Relaxed structures from a DFT study of Fe on Zr's site in ZrO2 (P21/c)

They can include metastable forms, forms that only their symmetry keeps from distorting, and reference structures, such as a clean host or a free molecule. Many lattices were held, and may come from another functional. Learned potentials proposed many of the starting structures, and made any amorphous part.

A supercell with the defect (1 Fe, 96 O and 47 Zr atoms, charge -1, net moment 5 μB), relaxed in HSE06:
144
Lattice="-4.2917 -10.4497 -5.2508 4.2917 -10.4497 5.2508 -11.1685 5.2249 5.2802" pbc="T T T"
Zr -3.4 -10.253 -3.754
O -4.952 -9.112 -2.748
O -4.509 -11.783 -2.465
O -4.49 -6.573 -2.495
O -2.614 -14.772 -1.834
O -2.618 -9.552 -1.838
O -7.772 -9.545 -1.822
O -2.61 -4.324 -1.84
Zr -6.067 -10.674 -1.506
Zr -6.047 -5.443 -1.519
Zr -3.818 -13.286 -1.094
Zr -8.966 -8.057 -1.083
Zr -3.808 -8.069 -1.103
O -2.107 -17.389 -0.787
O -7.268 -12.16 -0.766
O -2.108 -12.163 -0.783
O -12.405 -6.941 -0.768
O -7.255 -6.932 -0.774
O -2.105 -6.939 -0.787
O -0.238 -19.695 -0.148
O -5.379 -14.405 -0.117
O -0.224 -14.412 -0.127
O -10.524 -9.181 -0.107
O -5.378 -9.178 -0.115
O -0.229 -9.178 -0.131
O -10.529 -3.96 -0.108
O -0.227 -3.971 -0.127
O -5.362 -3.943 -0.123
O -4.937 -11.721 0.15
O -10.077 -6.496 0.146
O -4.925 -6.487 0.136
O -3.045 -13.965 0.796
O -8.196 -8.736 0.807
O -3.048 -8.739 0.796
O -13.365 -3.527 0.806
O -8.196 -3.515 0.803
O -3.031 -3.501 0.779
Zr -1.332 -18.092 1.093
Zr -6.505 -12.848 1.12
Zr -1.336 -12.839 1.108
Zr -11.652 -7.618 1.122
Zr -6.489 -7.61 1.115
Zr -1.337 -7.615 1.104
Zr -11.665 -2.394 1.112
Zr -6.488 -2.387 1.111
Zr -1.315 -2.357 1.093
Zr -4.235 -15.459 1.535
Zr 0.906 -15.455 1.522
Zr -9.402 -10.228 1.548
Zr -4.25 -10.227 1.54
Zr 0.918 -10.222 1.529
Zr -9.402 -5.003 1.545
Zr -4.236 -4.985 1.524
Zr 0.912 -4.995 1.519
Zr -4.245 0.224 1.537
O -2.526 -16.58 1.843
O -2.542 -11.353 1.847
O -2.535 -6.119 1.838
O -7.693 -0.896 1.847
O -7.693 -11.35 1.858
O -12.828 -6.124 1.867
O -7.691 -6.126 1.856
O -2.544 -0.898 1.859
O -5.802 -14.335 2.514
O -0.647 -14.329 2.5
O -10.961 -9.103 2.526
O -5.81 -9.105 2.516
O -0.661 -9.107 2.502
O -10.963 -3.88 2.52
O -5.806 -3.881 2.508
O -0.647 -3.876 2.504
O -5.81 1.348 2.512
O -5.354 -17.016 2.765
O -10.513 -11.778 2.78
O -5.365 -11.794 2.775
O -0.208 -11.788 2.757
O -10.504 -6.565 2.78
O -5.359 -6.565 2.768
O -0.208 -6.571 2.755
O -10.517 -1.338 2.774
O -5.366 -1.341 2.766
O -8.62 -14.773 3.432
O -3.47 -14.775 3.425
O -8.631 -9.546 3.439
O -3.48 -9.55 3.426
O 1.675 -9.548 3.409
O -8.63 -4.323 3.431
O -3.472 -4.315 3.414
O -8.64 0.912 3.43
Zr -6.927 -15.903 3.741
Zr -1.769 -10.671 3.736
Zr -6.925 -5.451 3.747
Zr -1.767 -5.448 3.731
Zr -6.941 -0.212 3.741
Zr -12.076 -10.677 3.755
Zr -6.936 -10.686 3.758
Zr -12.081 -5.447 3.751
Zr -12.072 -0.223 3.757
Zr 0.49 -8.075 4.148
Zr -9.874 -13.332 4.168
Zr -4.676 -13.288 4.167
Zr 0.528 -13.255 4.155
Zr -9.826 -8.057 4.181
Zr -4.685 -8.063 4.17
Zr -9.83 -2.833 4.171
Zr -4.681 -2.839 4.171
Zr -9.87 2.439 4.179
O -8.136 -12.171 4.483
O -2.968 -12.161 4.475
O 2.236 -12.126 4.458
O -8.124 -6.93 4.494
O -2.972 -6.933 4.47
O -8.124 -1.708 4.475
O -6.241 -9.187 5.15
O -1.09 -9.181 5.131
O -6.246 -3.961 5.136
O -10.948 -11.737 5.406
O -5.796 -11.727 5.4
O -0.633 -11.714 5.386
O -10.947 -6.497 5.407
O -5.794 -6.501 5.406
O -0.64 -6.49 5.386
O -10.942 -1.275 5.405
O -5.793 -1.27 5.399
O -10.852 3.86 5.504
O -3.906 -8.738 6.049
O -9.069 -8.731 6.074
O 1.232 -8.73 6.05
O -9.066 -3.504 6.056
O -3.916 -3.521 6.054
O -9.042 1.691 6.061
Zr -7.363 -7.589 6.41
Zr -2.203 -7.608 6.362
Zr -7.352 -2.389 6.381
Zr -5.112 -10.218 6.802
Zr -5.144 -5.01 6.824
O -8.555 -11.352 7.113
O -8.564 -6.111 7.112
O -3.405 -6.133 7.11
O -8.557 -0.905 7.12
O -6.68 -9.095 7.779
O -6.659 -3.843 7.753
O -6.25 -6.534 8.046
Fe -7.902 -5.434 8.932
